Relaxed point defects in CaSiO3 (I4/mcm)

Each is one defect in a periodic cell, named by the atoms that it adds and removes. Nearby atoms may have rearranged, and its site needn't be the most stable one. Unless it was free, the lattice is the bulk crystal's, which may come from another functional.

O in place of one Ca atom (Ca15O49Si16, charge -4), loosely relaxed in r2SCAN:
80
Lattice="-10.072 0 0 0 -10.072 0 -5.036 -5.036 7.1811" pbc="T T T"
Si -7.591 -7.561 0.047
Si -10.079 -5.073 0.048
Si -5.038 -5.072 0.021
Si -7.591 -2.521 0.02
O -3.703 -8.918 0.054
O -6.199 -8.699 0.074
O -6.2 -3.682 0.077
O -1.146 -3.68 0.074
O -1.364 -1.183 0.053
O -6.419 -6.226 0.198
O -8.745 -3.902 0.2
O -9.738 -10.261 1.694
Ca -2.67 -10.224 1.68
O -2.704 -7.22 1.694
O -5.035 -10.171 1.808
Ca -7.508 -10.069 1.826
O -7.665 -7.618 1.806
Ca -4.997 -7.497 1.821
O -10.139 -5.149 1.807
Ca -7.618 -5.101 1.843
O -4.943 -4.98 1.78
Ca -2.518 -4.99 1.828
Ca -10.016 -2.481 1.82
Ca -5.044 -2.526 1.793
O -2.616 -2.517 1.807
O -7.498 -2.423 1.779
O -11.174 -8.658 2.199
Si -10.303 -9.673 3.205
Si -12.188 -7.787 3.204
O -11.276 -11.206 3.391
O -3.651 -8.757 3.39
O -6.287 -8.841 3.527
Si -7.626 -7.563 3.54
O -6.327 -6.316 3.494
Si -10.081 -5.107 3.54
O -11.361 -3.77 3.527
O -8.834 -3.808 3.493
O -6.339 -3.82 3.514
Si -12.576 -12.537 3.605
O -8.68 -11.393 3.628
O -3.696 -11.249 3.647
Si -4.983 -10.058 3.606
O -3.841 -6.159 3.628
Si -5.048 -5.018 3.596
Si -7.537 -2.528 3.595
O -6.171 -11.393 3.688
O -8.859 -8.833 3.663
O -11.349 -6.343 3.664
O -8.795 -6.277 3.702
O -3.841 -3.651 3.687
O -11.34 -8.823 4.298
Ca -10.032 -12.487 5.277
Ca -7.701 -10.112 5.308
Ca -4.933 -7.513 5.277
Ca -12.631 -5.183 5.307
O -7.57 -12.709 5.375
Ca -5.033 -12.587 5.436
O -12.417 -12.492 5.358
O -4.937 -9.898 5.358
O -7.475 -7.583 5.365
O -5.156 -5.05 5.375
O -10.101 -4.955 5.365
Ca -7.563 -5.043 5.407
Ca -12.572 -10.053 5.532
Ca -10.069 -7.553 5.482
O -10.086 -10.212 5.559
O -12.73 -7.57 5.558
O -13.716 -13.94 6.988
O -6.386 -11.198 6.988
O -6.244 -13.797 7.058
O -8.906 -11.458 7.107
O -13.923 -11.405 7.086
O -13.975 -6.387 7.105
O -8.891 -6.373 7.121
Si -15.082 -15.067 7.176
Si -10.106 -15.063 7.152
Si -7.514 -12.564 7.175
O -8.685 -8.883 7.152
Si -7.509 -7.587 7.152
O -11.401 -6.167 7.151

O in place of one Ca atom (Ca15O49Si16, charge -1, atomic moments summing to 0.9 μB), loosely relaxed in r2SCAN:
80
Lattice="-10.072 0 0 0 -10.072 0 -5.036 -5.036 7.1811" pbc="T T T"
O -3.57 -8.943 0.007
O -6.134 -8.698 0.041
Si -7.604 -7.574 0.037
Si -2.608 -7.438 0.035
Si -10.092 -5.086 0.035
O -3.679 -3.894 0.028
O -1.144 -3.615 0.04
Si -2.524 -2.513 0
O -6.41 -1.16 0.021
O -1.388 -1.051 0.003
Si -9.956 -0.09 0.034
O -6.194 -3.676 0.124
O -0.98 -8.534 0.381
O -10.373 -7.855 1.353
O -9.941 -10.301 1.799
Ca -7.544 -10.066 1.837
O -4.989 -10.11 1.797
Ca -2.533 -10.088 1.831
Ca -5.084 -7.557 1.829
O -7.515 -7.535 1.79
O -2.742 -7.418 1.799
Ca -7.599 -5.08 1.79
O -4.976 -5.143 1.798
O -10.057 -5 1.788
Ca -2.513 -5.025 1.836
Ca -10.072 -2.57 1.83
O -7.657 -2.451 1.799
Ca -5.038 -2.52 1.802
O -2.551 -2.466 1.799
O -11.422 -8.904 3.461
O -6.355 -8.879 3.55
Si -7.627 -7.566 3.539
Si -10.085 -5.109 3.537
O -6.365 -3.846 3.47
Si -12.591 -12.593 3.602
O -11.272 -11.401 3.611
O -6.232 -11.411 3.577
O -3.72 -11.274 3.645
Si -5.039 -10.073 3.6
Si -10.073 -10.04 3.554
O -8.84 -8.812 3.616
O -3.848 -8.753 3.607
Si -12.56 -7.556 3.555
O -6.258 -6.356 3.624
O -11.33 -6.323 3.62
O -8.762 -6.244 3.638
Si -5.055 -5.042 3.601
O -11.397 -3.837 3.551
O -8.874 -3.738 3.621
O -3.856 -3.712 3.571
Si -7.561 -2.537 3.603
O -8.744 -11.311 3.768
O -3.757 -6.226 3.769
Ca -10.123 -12.618 5.344
Ca -10.075 -7.556 5.334
Ca -5.065 -7.605 5.344
Ca -7.592 -5.074 5.337
O -12.572 -12.654 5.39
Ca -5.01 -12.563 5.362
Ca -12.603 -10.085 5.369
O -5.096 -10.051 5.387
O -10.173 -9.96 5.38
Ca -7.577 -10.029 5.37
O -12.482 -7.659 5.383
O -7.542 -7.585 5.394
Ca -12.55 -5.056 5.37
O -10.101 -5.021 5.391
O -5.167 -4.873 5.449
O -7.393 -12.724 5.451
O -8.997 -11.444 7.02
O -13.962 -6.48 7.021
O -13.979 -11.461 7.104
O -8.929 -6.411 7.143
O -13.652 -14.065 7.159
O -11.478 -11.217 7.167
O -6.51 -11.133 7.153
Si -10.105 -10.071 7.172
O -13.735 -8.961 7.172
Si -12.589 -7.588 7.175
Si -10.066 -5.041 7.179

O in place of one Ca atom (Ca15O49Si16, charge -3, atomic moments summing to 0.9 μB), loosely relaxed in r2SCAN:
80
Lattice="-10.072 0 0 0 -10.072 0 -5.036 -5.036 7.1811" pbc="T T T"
O -1.207 -8.76 0.02
Si -7.598 -7.56 0.044
Si -10.078 -5.081 0.046
Si -5.036 -5.063 0.012
Si -7.581 -2.517 0.011
O -1.347 -1.193 0.046
O -3.711 -8.901 0.053
O -6.211 -8.716 0.072
O -6.215 -3.695 0.12
O -1.163 -3.694 0.071
O -6.407 -6.231 0.17
O -8.75 -3.889 0.177
O -9.752 -10.276 1.689
Ca -2.639 -10.194 1.692
O -2.716 -7.231 1.691
O -5.035 -10.182 1.802
Ca -7.496 -10.049 1.795
O -7.654 -7.601 1.805
Ca -5.024 -7.514 1.791
O -10.126 -5.14 1.806
Ca -7.611 -5.095 1.836
O -4.899 -5.03 1.781
Ca -2.499 -4.976 1.798
Ca -10.034 -2.508 1.789
Ca -5.05 -2.533 1.802
O -2.624 -2.511 1.8
O -7.544 -2.375 1.779
O -11.148 -8.634 2.336
Si -10.188 -9.825 3.284
Si -12.339 -7.673 3.285
O -11.281 -11.236 3.406
O -3.68 -8.763 3.4
O -6.29 -8.843 3.514
Si -7.615 -7.559 3.541
O -6.292 -6.324 3.495
Si -10.079 -5.097 3.542
O -11.363 -3.773 3.514
O -8.842 -3.773 3.487
O -6.338 -3.819 3.456
Si -12.583 -12.552 3.599
Si -5 -10.065 3.599
Si -5.033 -5.033 3.585
Si -7.553 -2.514 3.584
O -6.203 -11.387 3.682
O -8.722 -11.346 3.674
O -3.712 -11.265 3.656
O -8.842 -8.825 3.681
O -11.343 -6.327 3.689
O -8.775 -6.256 3.695
O -3.792 -6.201 3.675
O -3.834 -3.682 3.676
O -11.343 -8.828 4.207
Ca -10.045 -12.507 5.296
Ca -7.65 -10.082 5.328
Ca -4.956 -7.526 5.296
Ca -12.601 -5.131 5.328
O -7.527 -12.741 5.372
Ca -5.05 -12.603 5.435
O -12.43 -12.516 5.357
O -4.957 -9.908 5.356
O -7.464 -7.576 5.363
Ca -7.566 -5.048 5.393
O -5.184 -5.002 5.372
O -10.088 -4.938 5.362
O -10.13 -10.158 5.525
Ca -12.603 -10.084 5.521
O -12.682 -7.619 5.524
Ca -10.066 -7.55 5.459
O -13.73 -13.937 7.006
O -6.382 -11.212 7
O -13.955 -6.372 7.048
Si -10.094 -15.072 7.149
O -13.915 -11.397 7.074
O -8.891 -11.437 7.051
O -8.704 -8.872 7.14
Si -7.518 -7.577 7.149
O -8.877 -6.36 7.111
O -11.389 -6.184 7.131
Si -15.082 -15.076 7.175
Si -7.521 -12.563 7.176

O in place of one Si atom (Ca16O49Si15, charge +2, atomic moments summing to 1.8 μB), loosely relaxed in r2SCAN:
80
Lattice="-10.072 0 0 0 -10.072 0 -5.036 -5.036 7.1811" pbc="T T T"
O -1.179 -8.346 0.031
O -8.876 -6.362 0.015
O -1.367 -6.197 0.04
Si -7.473 -2.575 0.017
O -6.367 -6.225 0.112
O -6.289 -1.227 0.051
O -1.335 -1.272 0.362
Ca -7.661 -10.052 1.7
O -4.913 -4.929 1.698
O -2.623 -2.653 1.749
O -4.985 -10.023 1.778
Ca -9.991 -7.569 1.811
O -7.573 -7.62 1.838
Ca -5.085 -7.612 1.809
O -2.675 -7.513 1.83
Ca -7.613 -5.064 1.809
O -10.052 -4.996 1.773
Ca -2.463 -5.031 1.808
O -7.496 -2.648 1.821
Ca -10.011 -2.503 1.792
Ca -5.038 -2.446 1.792
Ca -2.516 -10.022 1.871
O -10.074 -9.866 2.002
Si -5.035 -5.024 3.345
O -11.314 -11.38 3.464
O -6.262 -11.357 3.524
O -8.781 -11.309 3.517
O -3.751 -11.334 3.538
O -11.333 -6.301 3.507
O -6.242 -6.269 3.461
Si -5.036 -10.087 3.567
O -11.342 -8.81 3.589
O -6.279 -8.827 3.626
O -3.786 -8.808 3.646
Si -7.526 -7.566 3.608
Si -2.543 -7.518 3.576
O -8.793 -6.275 3.583
Si -10.099 -5.04 3.562
O -11.374 -3.818 3.573
O -8.839 -3.765 3.608
Si -12.568 -2.518 3.587
Si -7.537 -2.515 3.577
Si -10.046 -10.086 3.658
O -3.826 -6.234 3.708
O -6.271 -3.84 3.669
O -3.836 -3.807 3.735
O -8.784 -8.778 3.818
Ca -10.087 -12.631 5.313
O -7.577 -12.527 5.337
Ca -12.616 -10.094 5.339
Ca -7.5 -10.109 5.311
O -12.5 -7.563 5.338
Ca -10.08 -7.512 5.343
Ca -7.69 -5.012 5.271
Ca -5.001 -12.596 5.369
O -12.498 -12.479 5.351
O -10.188 -10.198 5.363
O -5.047 -10.154 5.382
Ca -4.969 -7.654 5.373
O -7.387 -7.388 5.405
Ca -12.61 -5.059 5.429
O -10.11 -5.069 5.371
O -5.365 -5.328 5.668
O -5.566 -5.222 6.949
O -8.765 -8.909 6.956
O -8.702 -13.944 7.12
O -13.664 -13.801 7.077
O -8.938 -11.402 7.137
Si -10.087 -10.083 7.113
O -13.759 -8.929 7.121
O -11.244 -8.769 7.137
O -6.237 -8.767 7.146
Si -7.643 -7.651 7.125
O -11.232 -13.789 7.162
Si -12.538 -12.555 7.156
Si -7.682 -12.532 7.161
Si -15.092 -10.068 7.172
O -13.752 -6.501 7.174
O -8.844 -6.362 7.158
Si -10.052 -5.053 7.177

O in place of one Si atom (Ca16O49Si15, charge -2), loosely relaxed in r2SCAN:
80
Lattice="-10.072 0 0 0 -10.072 0 -5.036 -5.036 7.1811" pbc="T T T"
O -3.744 -8.889 0.018
O -1.405 -8.682 0.031
Si -7.48 -7.457 0.019
O -6.437 -6.11 0.021
Si -5.039 -5.006 0.007
O -8.649 -4.02 0.011
O -1.154 -3.756 0.027
O -6.166 -8.643 0.078
O -6.151 -3.639 0.135
O -9.616 -9.173 0.478
Ca -2.357 -10.123 1.639
Ca -10.06 -2.442 1.597
Ca -7.592 -10.174 1.783
O -5.008 -10.123 1.797
Ca -5.02 -7.596 1.838
O -7.675 -7.525 1.774
O -2.628 -7.436 1.799
O -10.049 -5.114 1.791
O -4.952 -5.11 1.785
Ca -2.495 -5.016 1.819
O -7.598 -2.46 1.832
Ca -5.02 -2.476 1.833
O -2.56 -2.524 1.804
Ca -10.178 -7.473 1.864
Ca -7.602 -5.026 1.856
O -10.017 -10.297 1.982
O -11.453 -8.916 3.442
O -6.43 -8.947 3.49
O -6.237 -6.428 3.504
O -11.445 -3.888 3.549
O -6.414 -3.869 3.463
O -8.954 -3.653 3.542
O -3.861 -3.672 3.544
O -11.229 -11.449 3.64
O -6.184 -11.447 3.608
O -3.667 -11.241 3.618
Si -5.031 -10.082 3.584
O -8.952 -8.684 3.582
O -3.904 -8.725 3.606
Si -7.571 -7.568 3.581
Si -2.546 -7.591 3.583
O -11.253 -6.382 3.62
O -3.686 -6.253 3.637
Si -10.076 -5.009 3.607
Si -5.045 -5.043 3.553
Si -7.573 -2.528 3.598
Si -2.524 -2.534 3.572
Si -10.057 -10.056 3.662
O -8.729 -6.177 3.666
O -8.688 -11.212 3.781
O -5.079 -4.994 5.203
Ca -10.063 -12.636 5.344
Ca -12.637 -10.083 5.316
O -7.547 -7.649 5.341
O -7.546 -12.661 5.359
Ca -5.104 -12.742 5.393
O -12.54 -12.621 5.395
Ca -7.49 -10.055 5.382
O -5.066 -10.06 5.37
O -10.189 -9.955 5.404
O -12.449 -7.706 5.354
Ca -10.059 -7.502 5.378
Ca -12.674 -5.177 5.363
O -10.123 -4.963 5.385
Ca -5.074 -7.349 5.499
Ca -7.378 -5.049 5.515
O -13.482 -14.006 7.041
O -14.015 -11.549 7.109
O -8.969 -11.423 7.058
O -13.794 -6.543 7.081
O -8.942 -6.411 7.122
Si -10.072 -15.106 7.18
Si -7.624 -12.538 7.177
O -6.434 -11.221 7.165
Si -5.034 -10.106 7.152
O -8.696 -8.936 7.175
Si -12.558 -7.606 7.17
Si -7.569 -7.587 7.168
O -6.47 -6.365 7.156
O -11.392 -6.174 7.166

O in place of one Si atom (Ca16O49Si15, charge -4), loosely relaxed in r2SCAN:
80
Lattice="-10.072 0 0 0 -10.072 0 -5.036 -5.036 7.1811" pbc="T T T"
O -1.454 -8.697 0.022
Si -7.425 -7.468 0.023
Si -10.064 -5.086 0.002
Si -7.535 -2.537 0.007
O -8.073 -9.001 0.105
O -5.981 -8.515 0.131
O -1.383 -6.209 0.072
O -1.166 -3.771 0.114
O -6.158 -3.619 0.102
O -6.357 -1.117 0.175
Ca -2.33 -10.086 1.611
Ca -10.117 -2.34 1.647
Ca -10.157 -7.761 1.666
O -4.809 -10.055 1.807
O -2.7 -7.586 1.81
O -7.677 -7.396 1.814
O -9.941 -5.125 1.793
O -4.977 -5.09 1.772
Ca -2.488 -5.052 1.808
Ca -7.612 -5.02 1.841
O -7.691 -2.557 1.841
O -2.623 -2.479 1.814
Ca -5.017 -2.447 1.813
Ca -7.736 -10.219 1.859
Ca -5.012 -7.588 1.915
O -10.072 -10.155 2.005
O -6.422 -8.94 3.429
O -6.228 -11.407 3.479
O -11.228 -6.435 3.464
O -6.235 -6.423 3.507
Si -5.052 -5.049 3.531
O -11.429 -3.895 3.459
O -6.405 -3.849 3.466
O -3.862 -3.687 3.549
Si -10.116 -10.088 3.639
Si -5.04 -10.074 3.589
O -11.503 -8.932 3.554
O -8.925 -8.699 3.626
Si -7.581 -7.557 3.573
Si -2.532 -7.578 3.59
O -3.66 -6.235 3.578
Si -10.095 -5.061 3.594
Si -7.589 -2.549 3.598
Si -2.529 -2.542 3.602
O -11.281 -11.467 3.674
O -8.751 -11.272 3.75
O -3.717 -11.262 3.698
O -8.937 -3.716 3.661
O -3.926 -8.7 3.766
O -8.722 -6.177 3.787
O -5.093 -5.084 5.157
O -7.487 -12.557 5.333
Ca -12.647 -10.085 5.335
Ca -10.071 -7.509 5.333
O -12.511 -12.686 5.386
Ca -10.077 -12.665 5.35
Ca -5.102 -12.744 5.428
Ca -7.529 -10.084 5.373
O -5.184 -10.09 5.382
O -10.154 -9.984 5.402
O -7.478 -7.693 5.352
O -12.425 -7.555 5.377
Ca -12.815 -5.113 5.446
O -10.343 -5.043 5.384
Ca -5.066 -7.386 5.539
Ca -7.337 -5.056 5.514
O -8.77 -13.983 6.989
O -13.917 -11.456 7.043
O -14.525 -13.941 7.128
O -8.951 -11.434 7.09
O -13.71 -9.001 7.103
O -13.812 -6.509 7.137
O -8.959 -6.43 7.061
Si -10.091 -15.075 7.18
Si -7.639 -12.595 7.159
O -11.461 -11.116 7.175
Si -10.08 -10.047 7.178
O -8.708 -8.944 7.171
Si -7.579 -7.592 7.169
O -6.463 -6.386 7.168

O in place of one Si atom (Ca16O49Si15, charge -6), loosely relaxed in r2SCAN:
80
Lattice="-10.072 0 0 0 -10.072 0 -5.036 -5.036 7.1811" pbc="T T T"
Si -5.008 -10.055 0.011
O -1.294 -8.599 0.006
O -8.64 -3.872 0.027
O -3.89 -1.353 0.028
O -6.15 -8.692 0.096
O -6.142 -3.628 0.179
O -1.134 -3.72 0.252
Si -2.523 -2.516 0.501
Ca -7.752 -10.008 1.609
Ca -2.276 -9.868 1.551
Ca -10.039 -7.728 1.633
Ca -9.898 -2.261 1.597
Ca -4.979 -7.559 1.748
O -2.616 -7.451 1.739
O -7.646 -7.389 1.717
O -9.951 -5.233 1.732
O -4.853 -5.152 1.718
O -4.895 -10.09 1.8
Ca -2.393 -5.185 1.769
Ca -7.533 -5.02 1.758
O -3.313 -3.235 1.828
O -7.558 -2.316 1.82
Ca -5.228 -2.333 1.865
O -9.999 -10.109 1.964
O -1.868 -1.81 2.017
O -6.384 -8.925 3.292
O -6.139 -6.386 3.329
O -11.462 -8.875 3.445
O -11.422 -3.908 3.437
O -6.389 -3.828 3.354
O -8.953 -3.605 3.446
Si -2.55 -2.551 3.421
O -8.901 -8.632 3.513
Si -7.509 -7.508 3.461
O -11.148 -6.423 3.52
Si -10.044 -5.023 3.518
Si -5.011 -5.025 3.531
Si -7.556 -12.547 3.581
Si -10.067 -10.054 3.631
Si -5 -10.017 3.573
O -3.864 -8.66 3.594
Si -12.543 -7.545 3.598
O -8.644 -6.073 3.639
O -6.156 -11.392 3.711
O -3.695 -11.238 3.678
O -3.578 -6.206 3.665
O -8.637 -11.174 3.757
O -3.881 -3.718 3.878
O -11.122 -11.337 3.984
O -7.406 -7.577 5.102
O -5.21 -5.09 5.178
Ca -10.066 -12.666 5.346
O -7.536 -12.744 5.299
Ca -12.552 -10.103 5.3
Ca -7.466 -9.9 5.281
O -12.44 -12.668 5.366
O -10.12 -9.781 5.388
O -5.103 -9.794 5.364
O -12.352 -7.664 5.36
Ca -9.863 -7.469 5.354
O -10.103 -4.983 5.353
Ca -5.049 -12.806 5.508
Ca -5.134 -7.337 5.502
Ca -7.42 -5.134 5.499
Ca -12.787 -4.983 5.483
O -13.924 -11.33 6.935
O -8.626 -8.877 6.898
O -8.889 -11.405 6.96
O -6.392 -11.179 7.028
O -13.745 -6.447 7.023
O -6.518 -6.411 7.035
O -8.76 -13.911 7.129
Si -12.557 -12.537 7.087
Si -7.56 -12.538 7.067
O -11.385 -11.173 7.126
Si -15.08 -10.032 7.148
Si -9.976 -9.977 7.128
Si -12.513 -7.542 7.102
O -13.685 -13.761 7.15
O -11.357 -6.154 7.178

O in place of one Si atom (Ca16O49Si15, charge +1, atomic moments summing to 2.7 μB), loosely relaxed in r2SCAN:
80
Lattice="-10.072 0 0 0 -10.072 0 -5.036 -5.036 7.1811" pbc="T T T"
O -8.894 -6.36 0.044
O -1.378 -6.143 0.049
Si -0.006 -5.036 0
Si -7.476 -2.585 0.013
O -8.701 -1.474 -0.001
O -1.287 -8.482 0.09
O -6.365 -6.227 0.119
O -6.273 -1.236 0.057
O -1.322 -1.293 0.332
Ca -7.653 -10.059 1.68
O -4.894 -4.915 1.704
O -4.997 -10.009 1.782
Ca -2.486 -10.003 1.818
Ca -10.019 -7.628 1.771
O -7.586 -7.635 1.834
Ca -5.081 -7.611 1.794
O -2.691 -7.494 1.83
Ca -7.623 -5.063 1.807
O -10.055 -4.953 1.788
Ca -2.458 -5.028 1.818
O -2.606 -2.662 1.758
O -7.509 -2.649 1.828
Ca -10.007 -2.472 1.78
Ca -5.022 -2.448 1.796
O -9.991 -9.956 1.99
O -6.23 -6.285 3.421
Si -5.035 -5.025 3.359
O -11.3 -11.393 3.472
O -6.245 -11.373 3.515
O -3.737 -11.305 3.52
O -11.306 -6.325 3.5
Si -12.58 -12.579 3.59
O -8.755 -11.3 3.564
Si -5.037 -10.09 3.57
O -11.356 -8.827 3.556
O -6.298 -8.835 3.625
O -3.797 -8.797 3.643
Si -7.536 -7.55 3.599
Si -2.533 -7.527 3.571
O -8.786 -6.249 3.575
Si -10.104 -5.033 3.572
O -11.404 -3.827 3.617
O -8.857 -3.743 3.643
Si -7.527 -2.521 3.581
Si -10.049 -10.077 3.653
O -3.799 -6.219 3.694
O -6.299 -3.863 3.657
O -8.801 -8.757 3.819
O -3.863 -3.781 3.757
Ca -10.097 -12.62 5.327
O -7.537 -12.526 5.347
Ca -12.62 -10.085 5.332
Ca -7.492 -10.095 5.317
O -12.495 -7.562 5.335
Ca -10.075 -7.51 5.346
Ca -7.666 -4.986 5.316
Ca -5.036 -12.63 5.445
O -12.517 -12.449 5.355
O -10.198 -10.177 5.369
O -5.041 -10.17 5.376
Ca -4.957 -7.659 5.379
O -7.396 -7.365 5.388
Ca -12.65 -5.072 5.448
O -10.114 -5.089 5.375
O -5.346 -5.39 5.595
O -5.518 -5.277 6.901
O -8.752 -8.886 6.958
O -8.771 -13.894 7.108
O -13.683 -13.801 7.07
O -11.256 -13.797 7.144
O -8.927 -11.386 7.118
Si -10.077 -10.073 7.12
O -13.749 -8.947 7.109
O -11.237 -8.767 7.147
O -6.215 -8.733 7.123
Si -7.61 -7.631 7.12
Si -12.562 -12.554 7.156
Si -7.64 -12.505 7.175
O -8.826 -6.342 7.17
Si -10.058 -5.048 7.176

O in place of one Si atom (Ca16O49Si15, charge -1, atomic moments summing to 0.9 μB), loosely relaxed in r2SCAN:
80
Lattice="-10.072 0 0 0 -10.072 0 -5.036 -5.036 7.1811" pbc="T T T"
O -3.753 -8.874 0.018
O -1.41 -8.692 0.015
Si -7.478 -7.459 0.016
O -6.42 -6.129 0.014
Si -5.04 -5.012 0.004
O -8.674 -3.982 0.01
O -3.679 -3.883 0.006
O -1.172 -3.75 0.019
O -6.176 -8.665 0.064
O -6.168 -3.661 0.094
O -9.614 -9.172 0.473
Ca -10.064 -2.451 1.637
Ca -2.367 -10.104 1.655
Ca -7.582 -10.156 1.804
O -5.016 -10.122 1.793
Ca -5.026 -7.597 1.837
O -7.656 -7.542 1.77
O -2.603 -7.457 1.805
O -10.059 -5.096 1.787
O -4.978 -5.089 1.783
Ca -2.495 -5.019 1.818
O -7.573 -2.486 1.824
Ca -5.021 -2.478 1.821
O -2.547 -2.517 1.804
Ca -10.165 -7.471 1.872
Ca -7.601 -5.036 1.854
O -10.071 -10.286 1.985
O -11.444 -8.897 3.497
O -6.412 -8.938 3.507
O -6.248 -6.419 3.509
Si -5.041 -5.04 3.539
O -6.407 -3.868 3.505
O -8.938 -3.667 3.548
O -3.858 -3.677 3.543
Si -7.575 -12.595 3.605
O -6.19 -11.447 3.607
O -3.673 -11.245 3.613
Si -5.027 -10.09 3.583
O -8.935 -8.707 3.566
O -3.894 -8.732 3.6
Si -7.569 -7.575 3.576
Si -2.546 -7.59 3.585
O -11.27 -6.371 3.622
O -8.746 -6.197 3.645
O -3.702 -6.249 3.613
Si -10.08 -5.007 3.603
O -11.436 -3.876 3.556
Si -2.528 -2.532 3.572
O -11.239 -11.438 3.657
O -8.69 -11.226 3.741
Si -10.059 -10.061 3.664
O -5.065 -5.015 5.202
Ca -12.633 -10.083 5.321
O -7.562 -7.648 5.34
Ca -5.097 -12.724 5.396
O -12.552 -12.618 5.398
Ca -10.065 -12.634 5.35
O -7.557 -12.643 5.364
Ca -7.497 -10.059 5.376
O -5.058 -10.06 5.372
O -10.151 -9.976 5.405
O -12.506 -7.665 5.364
Ca -10.057 -7.507 5.368
Ca -12.648 -5.162 5.35
O -10.11 -4.975 5.383
Ca -5.079 -7.395 5.459
Ca -7.41 -5.066 5.485
O -13.487 -14.003 7.034
O -14 -11.528 7.126
O -8.953 -11.412 7.088
O -13.783 -6.51 7.128
O -8.907 -6.382 7.126
O -6.455 -6.371 7.144
Si -10.074 -15.092 7.18
Si -7.626 -12.537 7.171
O -6.421 -11.226 7.167
Si -5.034 -10.107 7.153
Si -12.554 -7.619 7.166
Si -7.57 -7.6 7.174
O -11.372 -6.205 7.163

O in place of one Si atom (Ca16O49Si15, charge -3, atomic moments summing to 0.9 μB), loosely relaxed in r2SCAN:
80
Lattice="-10.072 0 0 0 -10.072 0 -5.036 -5.036 7.1811" pbc="T T T"
Si -5.05 -10.067 0.003
Si -7.458 -7.439 0.021
Si -0.003 -5.071 0.003
O -1.417 -8.68 0.108
O -6.13 -8.636 0.112
O -1.391 -6.193 0.089
O -3.682 -3.894 0.107
O -1.169 -3.761 0.085
O -6.175 -3.654 0.146
O -6.36 -1.145 0.166
O -8.414 -8.83 0.423
Ca -2.34 -10.1 1.618
Ca -10.121 -2.359 1.625
Ca -10.139 -7.719 1.709
O -4.827 -10.065 1.809
O -2.732 -7.524 1.806
O -7.482 -7.29 1.798
O -5.027 -5.218 1.764
O -9.945 -5.066 1.796
Ca -7.594 -4.99 1.816
Ca -2.484 -5.041 1.838
O -7.727 -2.551 1.847
Ca -4.99 -2.447 1.792
O -2.536 -2.418 1.829
Ca -7.689 -10.271 1.903
Ca -5.054 -7.623 1.887
O -10.079 -10.207 1.998
O -6.418 -8.954 3.448
O -11.206 -6.427 3.448
O -6.392 -3.855 3.417
O -3.858 -3.697 3.447
O -6.222 -11.421 3.479
O -11.489 -8.91 3.493
O -8.897 -8.678 3.494
Si -5.04 -5.057 3.511
O -11.418 -3.881 3.508
Si -10.101 -10.089 3.635
Si -5.04 -10.066 3.59
Si -7.555 -7.551 3.574
Si -2.531 -7.564 3.582
O -6.201 -6.453 3.631
O -3.633 -6.216 3.647
Si -10.075 -5.053 3.592
Si -7.59 -2.564 3.603
Si -12.593 -2.549 3.602
O -3.717 -11.274 3.706
O -8.701 -6.176 3.74
O -8.92 -3.723 3.7
O -11.298 -11.448 3.806
O -8.746 -11.278 3.793
O -3.92 -8.701 3.752
O -5.102 -5.025 5.141
O -7.433 -12.601 5.347
Ca -5.075 -12.641 5.304
Ca -12.633 -10.04 5.297
Ca -10.036 -7.496 5.309
O -12.634 -12.802 5.438
Ca -10.102 -12.688 5.378
Ca -7.537 -10.088 5.398
O -5.178 -10.115 5.382
O -10.085 -9.861 5.384
O -7.569 -7.745 5.36
O -12.385 -7.587 5.371
O -10.304 -5.065 5.389
Ca -5.068 -7.379 5.525
Ca -12.762 -5.119 5.514
Ca -7.35 -5.029 5.494
O -14.535 -14.156 6.843
O -8.788 -13.943 7.032
O -8.944 -11.42 7.023
O -11.442 -11.15 7.017
O -13.977 -11.49 7.087
O -13.713 -9.007 7.086
O -13.79 -6.505 7.111
O -8.953 -6.416 7.078
O -6.467 -6.376 7.111
Si -7.62 -12.565 7.176
Si -10.072 -10.049 7.164
Si -12.564 -7.59 7.179
Si -7.574 -7.589 7.157
